Computed properties of Fr6O2IBr (P-6m2)

This crystal was modelled from Fr3OI (P63/mmc; itself a constructed crystal) by replacing 50% of the I by Br in an ordered pattern.

How was it computed?
The geometry is from r2SCAN (our DFT code, 500 eV cutoff) under symmetry constraints. Single-point runs followed with the hybrid HSE06 (VASP). Values from PBEsol (our DFT code) follow a separate relaxation.

Computing times, on virtual CPUs of a shared Intel Xeon server
Method | k-points | One run
r2SCAN (our DFT code) | 4×4×4 | 3.3 min on 1 CPU
PBEsol (our DFT code) | 4×4×4 | 2 min on 1 CPU
r2SCAN+D3(BJ)-ATM (our DFT code) | 4×4×4 | 2 min on 1 CPU
HLE17 (VASP) | 4×4×4 | not given
HSE06 (VASP) | 2×2×2 | not given
HISS (our DFT code) | 2×2×2 | 92 s on 2 CPUs
One run is the wall time to compute the 10-atom cell from scratch, at fixed geometry with those k-points, plus any analysis of its bands, orbitals and charges, which differs between methods.

Spin-orbit coupling is left out of the properties listed below, though the crystal holds I. The formation energy's elemental references include the Br2 molecule and the I2 molecule.

Where are the atoms?
data_Fr6O2IBr
_symmetry_space_group_name_H-M 'P-6m2'
_symmetry_Int_Tables_number 187
_cell_length_a 8.196
_cell_length_b 8.196
_cell_length_c 7.263
_cell_angle_alpha 90
_cell_angle_beta 90
_cell_angle_gamma 120
loop_
_atom_site_label
_atom_site_fract_x
_atom_site_fract_y
_atom_site_fract_z
O1 0 0 0.2503
Br1 0.3333 0.6667 0
I1 0.6667 0.3333 0.5
Fr1 0.3158 0.1579 0
Fr2 0.1583 0.3166 0.5

Fr has 2 Br at 4.10 to 4.40, 2 I at 4.10 to 4.40 and 2 O at 2.89 Å.

What does the calculation predict?
Property | r2SCAN | HSE06 | PBEsol
Band gap (eV) | 1.71 | 2.34 | 1.35
Formation energy (eV/atom) | −1.457 | n/a | −1.319
Volume per atom (Å³) | 42.25 | n/a | 39.94
Bulk modulus (GPa) | n/a | n/a | 12
Harmonic-mean electron mass (m_e) | 0.283 | n/a | 0.249
Harmonic-mean hole mass (m_e) | n/a | n/a | 1.62

In r2SCAN the valence edge is mainly O p; the conduction edge is mainly Fr s.

What is known of its stability?
At 0 K, r2SCAN finds no imaginary vibration at the zone centre.